Relaxed crystal structures

Cu3TaTe3Se (R3m), relaxed in r2SCAN+rVV10:
{"group": "R3m", "cell": {"a": 8.218, "c": 10.219}, "sites": [["Ta", "3a", 0, 0, 0], ["Se", "3a", 0, 0, 0.2389], ["Te", "9b", 0.8246, 0.1754, 0.9137], ["Cu", "9b", 0.8356, 0.1644, 0.1673]]}

AgAuAs2Te2 (P21/c), relaxed in r2SCAN+rVV10:
{"group": "P2_1/c", "cell": {"a": 11.516, "b": 4.469, "c": 12.221, "beta": 101.26}, "sites": [["Au", "4e", 0.8852, 0.9606, 0.1317], ["Ag", "4e", 0.3823, 0.4659, 0.1287], ["As", "4e", 0.723, 0.5759, 0.08], ["As", "4e", 0.2207, 0.054, 0.0727], ["Te", "4e", 0.0588, 0.3833, 0.1436], ["Te", "4e", 0.5595, 0.8998, 0.1442]]}
